Relaxed structures from a DFT study of SiBr2N(CH3)2 adsorbed on Si-terminated HfSi(210) (axes b < c < a)

They can include metastable forms and reference structures, such as a clean host or a free molecule. Learned potentials proposed many of the starting structures, and made any amorphous part.

A slab (Br2C2H6Hf24NSi25), relaxed in rev-vdW-DF2 with the first 20 atoms held:
60
Lattice="11.48 0 0 -4.7718 9.3161 0 0 0 22.5" pbc="T T F"
Si 0.788 1.233 6
Si 4.815 4.577 6
Si -1.598 5.891 6
Si 2.429 9.235 6
Hf 9.566 1.217 6.156
Hf 3.223 2.393 6.156
Hf 7.18 5.875 6.156
Hf 0.837 7.051 6.156
Hf 6.514 2.595 6.669
Hf 0.172 3.771 6.669
Hf 4.129 7.253 6.669
Hf -2.214 8.428 6.669
Si 4.923 0.411 6.825
Si 8.95 3.754 6.825
Si 2.537 5.069 6.825
Si 6.564 8.412 6.825
Si 2.329 3.303 8.543
Si 7.395 4.618 8.543
Si -0.057 7.961 8.543
Si 5.009 9.276 8.543
Hf 4.694 4.614 8.747
Hf 2.304 9.281 8.735
Hf 0.74 1.114 8.755
Hf -1.65 5.766 8.76
Hf 4.034 1.342 9.229
Hf 9.174 2.491 9.238
Hf 1.635 5.999 9.222
Hf 6.8 7.145 9.229
Si 4.069 7.182 9.331
Si -2.306 8.421 9.339
Si 6.463 2.527 9.419
Si 0.071 3.77 9.384
Hf 2.258 3.347 11.165
Hf -0.138 8.008 11.17
Hf 5.009 9.186 11.157
Si -0.105 2.079 11.326
Si 4.956 3.306 11.312
Si -2.515 6.734 11.339
Si 2.586 7.967 11.269
Hf 7.377 4.526 11.425
Hf 1.589 0.084 11.608
Hf 4.364 5.898 11.597
Hf 6.702 1.176 11.813
Hf -0.757 4.75 11.782
Si 3.933 1.216 12.023
Si 9.073 2.434 11.966
Si 1.659 5.885 12.02
Si 6.644 7.248 11.977
N 7.32 4.622 13.889
H 5.6 3.34 14.063
Si 8.576 3.238 14.165
H -2.84 6.288 14.201
H 5.289 5.095 14.26
Br 6.731 0.84 14.389
Br -0.661 4.657 14.431
C 5.998 4.269 14.477
C 7.737 5.847 14.63
H 6.924 6.588 14.576
H 6.066 4.173 15.576
H 7.919 5.611 15.695

A slab (Br2C2H6Hf24NSi25), relaxed in rev-vdW-DF2 with the first 20 atoms held:
60
Lattice="11.48 0 0 -4.7718 9.3161 0 0 0 22.5" pbc="T T F"
Si 0.788 1.233 6
Si 4.815 4.577 6
Si -1.598 5.891 6
Si 2.429 9.235 6
Hf 9.566 1.217 6.156
Hf 3.223 2.393 6.156
Hf 7.18 5.875 6.156
Hf 0.837 7.051 6.156
Hf 6.514 2.595 6.669
Hf 0.172 3.771 6.669
Hf 4.129 7.253 6.669
Hf -2.214 8.428 6.669
Si 4.923 0.411 6.825
Si 8.95 3.754 6.825
Si 2.537 5.069 6.825
Si 6.564 8.412 6.825
Si 2.329 3.303 8.543
Si 7.395 4.618 8.543
Si -0.057 7.961 8.543
Si 5.009 9.276 8.543
Hf 4.689 4.617 8.741
Hf -1.641 5.775 8.749
Hf 2.307 9.275 8.748
Hf 0.739 1.112 8.759
Hf 4.032 1.346 9.236
Hf 1.648 5.999 9.22
Hf 6.806 7.129 9.23
Hf 9.173 2.478 9.264
Si 0.069 3.763 9.345
Si 6.457 2.527 9.39
Si 4.085 7.178 9.419
Si -2.311 8.431 9.35
Hf 2.241 3.369 11.176
Hf 7.363 4.59 11.172
Hf -0.136 8.03 11.166
Hf 5.003 9.19 11.222
Si -0.129 2.115 11.333
Si 4.955 3.331 11.301
Si -2.521 6.772 11.32
Si 2.567 7.992 11.276
Hf 1.589 0.114 11.633
Hf -0.767 4.804 11.604
Hf 6.746 1.249 11.802
Hf 4.363 5.888 11.901
Si 9.062 2.706 12.032
Si 1.58 5.911 12.017
Si 6.707 7.228 12.026
Si 3.981 1.226 12.06
Si 9.089 0.807 13.588
N 7.297 0.91 14.048
H 2.45 8.098 14.223
H 7.161 3.021 14.359
Br 4.398 5.599 14.435
H 0.959 8.953 14.723
C 2.06 8.989 14.732
C 6.83 2.086 14.831
H 5.73 2.08 14.88
Br 10.198 1.474 15.476
H 2.413 8.983 15.778
H 7.237 2.05 15.855

A slab (Br2C2H6Hf24NSi25), relaxed in rev-vdW-DF2 with the first 20 atoms held:
60
Lattice="11.48 0 0 -4.7718 9.3161 0 0 0 22.5" pbc="T T F"
Si 0.788 1.233 6
Si 4.815 4.577 6
Si -1.598 5.891 6
Si 2.429 9.235 6
Hf 9.566 1.217 6.156
Hf 3.223 2.393 6.156
Hf 7.18 5.875 6.156
Hf 0.837 7.051 6.156
Hf 6.514 2.595 6.669
Hf 0.172 3.771 6.669
Hf 4.129 7.253 6.669
Hf -2.214 8.428 6.669
Si 4.923 0.411 6.825
Si 8.95 3.754 6.825
Si 2.537 5.069 6.825
Si 6.564 8.412 6.825
Si 2.329 3.303 8.543
Si 7.395 4.618 8.543
Si -0.057 7.961 8.543
Si 5.009 9.276 8.543
Hf 2.305 9.283 8.735
Hf 0.74 1.112 8.755
Hf 4.689 4.605 8.753
Hf -1.648 5.762 8.761
Hf 4.032 1.338 9.238
Hf 1.654 5.994 9.244
Hf 6.791 7.138 9.24
Hf 9.18 2.486 9.258
Si -2.312 8.416 9.337
Si 6.458 2.522 9.396
Si 0.08 3.76 9.358
Si 4.074 7.171 9.377
Hf 2.235 3.322 11.18
Hf 7.363 4.527 11.2
Hf -0.184 8.016 11.157
Si 2.549 7.989 11.175
Hf 4.984 9.187 11.172
Si -0.163 2.068 11.344
Si 4.945 3.333 11.354
Si -2.535 6.734 11.351
Hf 1.586 0.087 11.612
Hf -0.868 4.699 11.624
Hf 6.73 1.185 11.736
Hf 4.351 5.937 11.764
Si 3.957 1.208 12.05
Si 6.677 7.207 12.026
Si 9.016 2.527 12.079
Si 1.503 5.825 12.066
Si 2.288 6.774 14.025
N 4.034 6.279 14.175
H 3.467 4.212 14.312
Br 2.167 9.134 14.409
H 4.911 8.199 14.492
H 5.204 4.553 14.553
C 4.184 4.912 14.763
H 5.948 6.81 14.9
C 4.919 7.198 14.937
H 4.02 4.939 15.853
Br 1.229 6.041 15.911
H 4.59 7.261 15.989

A slab (Br2C2H6Hf24NSi25), relaxed in rev-vdW-DF2 with the first 20 atoms held:
60
Lattice="11.48 0 0 -4.7718 9.3161 0 0 0 22.5" pbc="T T F"
Si 0.788 1.233 6
Si 4.815 4.577 6
Si -1.598 5.891 6
Si 2.429 9.235 6
Hf 9.566 1.217 6.156
Hf 3.223 2.393 6.156
Hf 7.18 5.875 6.156
Hf 0.837 7.051 6.156
Hf 6.514 2.595 6.669
Hf 0.172 3.771 6.669
Hf 4.129 7.253 6.669
Hf -2.214 8.428 6.669
Si 4.923 0.411 6.825
Si 8.95 3.754 6.825
Si 2.537 5.069 6.825
Si 6.564 8.412 6.825
Si 2.329 3.303 8.543
Si 7.395 4.618 8.543
Si -0.057 7.961 8.543
Si 5.009 9.276 8.543
Hf 0.746 1.11 8.743
Hf 4.694 4.61 8.741
Hf 2.308 9.278 8.742
Hf -1.648 5.779 8.765
Hf 4.032 1.351 9.214
Hf 9.185 2.488 9.237
Hf 1.636 6.004 9.221
Hf 6.795 7.139 9.231
Si 0.078 3.767 9.336
Si 6.471 2.518 9.411
Si 4.069 7.178 9.396
Si -2.318 8.44 9.408
Hf 2.268 3.378 11.169
Hf 7.426 4.527 11.169
Hf -0.128 8.034 11.181
Hf 4.984 9.194 11.223
Si -0.121 2.088 11.293
Si 4.982 3.352 11.33
Si 2.545 7.992 11.277
Si -2.454 6.744 11.356
Hf -0.772 4.741 11.616
Hf 4.341 5.919 11.771
Hf 1.606 0.107 11.883
Hf 6.747 1.241 11.907
Si 6.749 7.106 11.938
Si 3.989 1.277 11.98
Si 9.105 2.564 12.024
Si 1.578 5.891 12.015
Si 5.231 7.982 13.56
N 4.459 6.363 14.068
H 6.253 5.225 14.286
Br 1.612 0.136 14.438
Br 6.657 1.1 14.449
H 2.624 7.412 14.406
C 5.3 5.382 14.805
H 4.768 4.419 14.869
H 2.637 5.705 14.945
C 3.234 6.627 14.874
H 5.506 5.746 15.827
H 3.514 6.955 15.89
